Relaxed structures: P63mc ZnO(0001)A on R-3m AgScO2(0001)

4 cells of ZnO(0001)A on 4 of AgScO2(0001), with [2-1-10] along [1-210]; the film is strained by −1.0% and −1.0% in the plane and +1.0% along its normal. The learned potential PET-MAD placed the film on the substrate, for up to three pairs of terminations. DFT then relaxed up to 6 Å on each side of the interface, with the rest of the substrate held and the rest of the film rigid, and the same atoms of each slab alone.

The interface (12 Ag, 60 O, 12 Sc and 36 Zn atoms), relaxed in r2SCAN+rVV10:
120
Lattice="-6.3988 0 0 3.1994 -5.5415 0 0 0 56" pbc="T T F"
Ag -3.1 -3.63 7.575
Ag -4.7 -0.859 7.575
O -3.185 -5.528 8.968
O -4.785 -2.757 8.968
O -1.613 -2.772 9.048
O -3.213 -0.001 9.048
Sc 1.581 -4.622 9.981
Sc -0.019 -1.852 9.981
Sc -1.582 -4.601 10.105
Sc -3.182 -1.83 10.105
O -3.227 -3.706 11.069
O 0.024 -3.676 11.059
O -4.827 -0.935 11.069
O -1.576 -0.906 11.059
Ag -3.199 -3.694 13.122
Ag 0 -3.694 13.122
Ag -4.799 -0.924 13.122
Ag -1.6 -0.924 13.122
O -3.199 -3.694 15.188
O 0 -3.694 15.188
O -4.799 -0.924 15.188
O -1.6 -0.924 15.188
Sc -1.6 -2.771 16.217
Sc 1.6 -2.771 16.217
Sc -3.199 0 16.217
Sc 0 0 16.217
O -1.6 -4.618 17.246
O 1.6 -4.618 17.246
O -3.199 -1.847 17.246
O 0 -1.847 17.246
Ag -1.6 -4.618 19.312
Ag 1.6 -4.618 19.312
Ag -3.199 -1.847 19.312
Ag 0 -1.847 19.312
O -1.652 -4.645 21.396
O 1.661 -4.594 21.364
O -3.245 -1.875 21.398
O 0.053 -1.805 21.361
Sc 0.006 -3.682 22.256
Sc -1.585 -0.927 22.356
Sc -3.215 -3.686 22.495
Sc -4.808 -0.934 22.473
O 0.049 -5.517 23.294
O -1.573 -2.73 23.319
O 1.537 -2.805 23.564
O -0.026 -0.027 23.592
Ag -1.101 -4.172 24.832
Ag -3.067 -0.924 25.22
Zn 1.242 -2.98 25.591
Zn -0.31 -0.177 25.637
O 1.338 -4.767 26.365
O -0.318 -2.002 26.484
O -2.058 -4.862 26.664
Zn -2.018 -2.917 26.707
O -3.755 -2.207 26.742
Zn 1.274 -4.782 28.291
Zn -0.247 -1.964 28.49
Zn -1.926 -4.875 28.587
Zn -3.628 -1.977 28.661
O -1.917 -2.926 29.112
O 1.221 -3.004 29.199
O -0.382 -0.16 29.184
O -3.473 -0.135 29.192
Zn -1.938 -2.941 31.137
Zn 1.261 -2.941 31.137
Zn -3.538 -0.17 31.137
Zn -0.339 -0.17 31.137
O -1.939 -4.788 31.796
O 1.261 -4.788 31.796
O -3.538 -2.017 31.796
O -0.339 -2.017 31.796
Zn -1.938 -4.788 33.765
Zn 1.261 -4.788 33.765
Zn -3.538 -2.017 33.765
Zn -0.339 -2.017 33.765
O -1.938 -2.941 34.422
O 1.262 -2.941 34.422
O -3.538 -0.171 34.422
O -0.338 -0.171 34.422
Zn -1.938 -2.941 36.39
Zn 1.261 -2.941 36.39
Zn -3.538 -0.17 36.39
Zn -0.339 -0.17 36.39
O -1.939 -4.788 37.05
O 1.261 -4.788 37.05
O -3.538 -2.017 37.05
O -0.339 -2.017 37.05
Zn -1.938 -4.788 39.018
Zn 1.261 -4.788 39.018
Zn -3.538 -2.017 39.018
Zn -0.339 -2.017 39.018
O -1.938 -2.941 39.675
O 1.262 -2.941 39.675
O -3.538 -0.171 39.675
O -0.338 -0.171 39.675
Zn -1.938 -2.941 41.644
Zn 1.261 -2.941 41.644
Zn -3.538 -0.17 41.644
Zn -0.339 -0.17 41.644
O -1.939 -4.788 42.303
O 1.261 -4.788 42.303
O -3.538 -2.017 42.303
O -0.339 -2.017 42.303
Zn -3.539 -2.018 44.236
Zn -1.979 -4.811 44.282
Zn 1.301 -4.811 44.283
Zn -0.339 -1.972 44.283
O -1.936 -2.942 44.858
O 1.26 -2.942 44.861
O -3.539 -0.167 44.857
O -0.337 -0.17 45.104
Zn -2.046 -2.877 46.799
Zn 1.369 -2.874 46.801
Zn -3.539 -0.292 46.797
Zn -0.34 -0.171 47.188
O -3.538 -2.014 47.522
O -1.849 -4.732 47.597
O 1.171 -4.732 47.597
O -0.339 -2.123 47.602
Zn -0.338 -3.865 48.449

The strained slab of P63mc ZnO(0001)A alone (36 O and 36 Zn atoms), relaxed in r2SCAN+rVV10:
72
Lattice="-6.3988 0 0 3.1994 -5.5415 0 0 0 35.84" pbc="T T F"
Zn 1.276 -2.965 6.825
Zn -2.002 -2.948 6.826
Zn -0.349 -0.118 6.825
O -1.935 -4.784 7.099
O 1.228 -4.799 7.099
O -3.566 -1.989 7.101
O -0.358 -2.01 7.099
Zn -1.915 -4.807 9.044
Zn 1.2 -4.812 9.043
Zn -3.561 -1.968 9.046
Zn -0.358 -2.014 9.172
O -1.968 -2.942 9.739
O 1.249 -2.946 9.739
O -0.356 -0.156 9.738
O -3.558 -0.168 9.782
Zn -1.959 -2.942 11.713
Zn 1.24 -2.942 11.713
Zn -3.559 -0.172 11.713
Zn -0.359 -0.172 11.713
O -1.959 -4.789 12.372
O 1.24 -4.789 12.372
O -3.559 -2.018 12.372
O -0.36 -2.018 12.372
Zn -1.959 -4.789 14.34
Zn 1.24 -4.789 14.34
Zn -3.559 -2.019 14.34
Zn -0.359 -2.019 14.34
O -1.959 -2.943 14.998
O 1.241 -2.943 14.998
O -3.558 -0.172 14.998
O -0.359 -0.172 14.998
Zn -1.959 -2.942 16.966
Zn 1.24 -2.942 16.966
Zn -3.559 -0.172 16.966
Zn -0.359 -0.172 16.966
O -1.959 -4.789 17.625
O 1.24 -4.789 17.625
O -3.559 -2.018 17.625
O -0.36 -2.018 17.625
Zn -1.959 -4.789 19.594
Zn 1.24 -4.789 19.594
Zn -3.559 -2.019 19.594
Zn -0.359 -2.019 19.594
O -1.959 -2.943 20.251
O 1.241 -2.943 20.251
O -3.558 -0.172 20.251
O -0.359 -0.172 20.251
Zn -1.959 -2.942 22.219
Zn 1.24 -2.942 22.219
Zn -3.559 -0.172 22.219
Zn -0.359 -0.172 22.219
O -1.959 -4.789 22.878
O 1.24 -4.789 22.878
O -3.559 -2.018 22.878
O -0.36 -2.018 22.878
Zn -3.56 -2.019 24.812
Zn -2 -4.813 24.858
Zn 1.28 -4.813 24.859
Zn -0.36 -1.974 24.859
O -1.957 -2.943 25.434
O 1.239 -2.943 25.436
O -3.56 -0.168 25.433
O -0.358 -0.172 25.68
Zn -2.067 -2.878 27.375
Zn 1.348 -2.876 27.377
Zn -3.56 -0.294 27.373
Zn -0.361 -0.173 27.763
O -3.559 -2.015 28.098
O -1.869 -4.733 28.172
O 1.15 -4.734 28.173
O -0.359 -2.124 28.178
Zn -0.359 -3.867 29.025

The interface (12 Ag, 60 O, 12 Sc and 36 Zn atoms), relaxed in r2SCAN+rVV10:
120
Lattice="-6.3988 0 0 3.1994 -5.5415 0 0 0 56" pbc="T T F"
Ag -3.1 -3.63 7.38
Ag -4.7 -0.859 7.38
O -3.185 -5.528 8.774
O -4.785 -2.757 8.774
O -1.613 -2.772 8.854
O -3.213 -0.001 8.854
Sc 1.581 -4.622 9.787
Sc -0.019 -1.852 9.787
Sc -1.582 -4.601 9.91
Sc -3.182 -1.83 9.91
O -3.227 -3.706 10.875
O 0.024 -3.676 10.865
O -4.827 -0.935 10.875
O -1.576 -0.906 10.865
Ag -3.199 -3.694 12.928
Ag 0 -3.694 12.928
Ag -4.799 -0.924 12.928
Ag -1.6 -0.924 12.928
O -3.199 -3.694 14.994
O 0 -3.694 14.994
O -4.799 -0.924 14.994
O -1.6 -0.924 14.994
Sc -1.6 -2.771 16.023
Sc 1.6 -2.771 16.023
Sc -3.199 0 16.023
Sc 0 0 16.023
O -1.6 -4.618 17.051
O 1.6 -4.618 17.051
O -3.199 -1.847 17.051
O 0 -1.847 17.051
Ag -1.6 -4.618 19.118
Ag 1.6 -4.618 19.118
Ag -3.199 -1.847 19.118
Ag 0 -1.847 19.118
O -1.625 -4.635 21.2
O 1.662 -4.591 21.174
O -3.215 -1.858 21.174
O 0.056 -1.809 21.174
Sc -1.615 -0.935 22.103
Sc 0.007 -3.693 22.19
Sc -3.161 -3.642 22.265
Sc -4.733 -0.919 22.267
O 0.058 -5.534 23.18
O -1.562 -2.728 23.18
O 1.601 -2.772 23.266
O -0.027 -0.018 23.37
Ag 1.696 -4.757 24.775
Ag -0.074 -1.706 24.778
O 0.174 -3.607 25.876
Zn 0.049 -5.39 26.979
Zn -1.434 -2.82 26.98
Zn -0.04 -0.033 27.017
Zn 1.579 -2.794 27.061
O -3.136 -1.822 27.432
O -1.653 -4.66 27.662
O 1.68 -4.64 27.825
O 0.032 -1.783 27.823
Zn -3.152 -1.832 29.504
Zn -1.582 -4.62 29.633
Zn 0.033 -1.835 29.75
Zn 1.637 -4.614 29.751
O -1.601 -2.767 30.291
O -4.72 -2.737 30.306
O -3.187 -0.021 30.291
O -3.152 -5.526 30.355
Zn -3.163 -5.534 32.279
Zn 0.036 -5.534 32.279
Zn -4.763 -2.763 32.279
Zn -1.563 -2.763 32.279
O -1.564 -4.61 32.938
O 1.636 -4.61 32.938
O -3.163 -1.839 32.938
O 0.036 -1.839 32.938
Zn -1.563 -4.61 34.907
Zn 1.636 -4.61 34.907
Zn -3.163 -1.839 34.907
Zn 0.036 -1.839 34.907
O -3.163 -5.534 35.564
O 0.037 -5.534 35.564
O -4.762 -2.763 35.564
O -1.563 -2.763 35.564
Zn -3.163 -5.534 37.532
Zn 0.036 -5.534 37.532
Zn -4.763 -2.763 37.532
Zn -1.563 -2.763 37.532
O -1.564 -4.61 38.191
O 1.636 -4.61 38.191
O -3.163 -1.839 38.191
O 0.036 -1.839 38.191
Zn -1.563 -4.61 40.16
Zn 1.636 -4.61 40.16
Zn -3.163 -1.839 40.16
Zn 0.036 -1.839 40.16
O -3.163 -5.534 40.817
O 0.037 -5.534 40.817
O -4.762 -2.763 40.817
O -1.563 -2.763 40.817
Zn -3.163 -5.534 42.785
Zn 0.036 -5.534 42.785
Zn -4.763 -2.763 42.785
Zn -1.563 -2.763 42.785
O -1.564 -4.61 43.444
O 1.636 -4.61 43.444
O -3.163 -1.839 43.444
O 0.036 -1.839 43.444
Zn -1.581 -4.618 45.411
Zn 1.652 -4.62 45.411
Zn -3.165 -1.84 45.405
Zn 0.037 -1.821 45.411
O -3.163 -5.533 46.036
O -4.754 -2.757 46.08
O -1.573 -2.756 46.078
O -3.164 -0.004 46.076
Zn 0.031 -5.274 48.016
Zn -1.338 -2.89 48.018
Zn 1.411 -2.897 48.021
Zn -3.162 -5.534 48.082
O -1.594 -4.621 48.619
O 1.661 -4.631 48.615
O 0.039 -1.807 48.619

The strained slab of P63mc ZnO(0001)A alone (36 O and 36 Zn atoms), relaxed in r2SCAN+rVV10:
72
Lattice="-6.3988 0 0 3.1994 -5.5415 0 0 0 35.84" pbc="T T F"
O -4.746 -0.908 6.511
Zn -4.746 -2.579 7.562
Zn -6.193 -0.072 7.562
Zn -3.298 -0.072 7.562
O 1.653 -4.603 8.002
Zn -1.547 -2.755 8.228
O -1.546 -4.591 8.499
O -3.137 -1.837 8.5
O 0.043 -1.837 8.5
Zn 1.653 -4.605 10.087
Zn -1.547 -4.638 10.442
Zn -3.175 -1.817 10.443
Zn 0.082 -1.817 10.443
O -3.206 -5.494 11.001
O 0.113 -5.494 11.001
O -4.746 -2.827 11.001
O -1.547 -2.757 11.036
Zn -3.147 -5.532 12.973
Zn 0.052 -5.532 12.973
Zn -4.747 -2.761 12.973
Zn -1.548 -2.761 12.973
O -1.548 -4.608 13.633
O 1.651 -4.608 13.633
O -3.148 -1.837 13.633
O 0.052 -1.837 13.633
Zn -1.548 -4.608 15.601
Zn 1.652 -4.608 15.601
Zn -3.147 -1.837 15.601
Zn 0.052 -1.837 15.601
O -3.147 -5.532 16.258
O 0.052 -5.532 16.258
O -4.747 -2.761 16.258
O -1.547 -2.761 16.258
Zn -3.147 -5.532 18.227
Zn 0.052 -5.532 18.227
Zn -4.747 -2.761 18.227
Zn -1.548 -2.761 18.227
O -1.548 -4.608 18.886
O 1.651 -4.608 18.886
O -3.148 -1.837 18.886
O 0.052 -1.837 18.886
Zn -1.548 -4.608 20.854
Zn 1.652 -4.608 20.854
Zn -3.147 -1.837 20.854
Zn 0.052 -1.837 20.854
O -3.147 -5.532 21.512
O 0.052 -5.532 21.512
O -4.747 -2.761 21.512
O -1.547 -2.761 21.512
Zn -3.147 -5.532 23.48
Zn 0.052 -5.532 23.48
Zn -4.747 -2.761 23.48
Zn -1.548 -2.761 23.48
O -1.548 -4.608 24.139
O 1.651 -4.608 24.139
O -3.148 -1.837 24.139
O 0.052 -1.837 24.139
Zn -1.565 -4.616 26.105
Zn 1.667 -4.618 26.106
Zn -3.149 -1.839 26.1
Zn 0.052 -1.819 26.105
O -3.147 -5.531 26.731
O -4.738 -2.755 26.774
O -1.557 -2.754 26.772
O -3.148 -0.002 26.77
Zn 0.047 -5.272 28.71
Zn -1.323 -2.888 28.712
Zn 1.427 -2.895 28.715
Zn -3.146 -5.532 28.776
O -1.578 -4.62 29.313
O 1.677 -4.629 29.31
O 0.055 -1.805 29.313
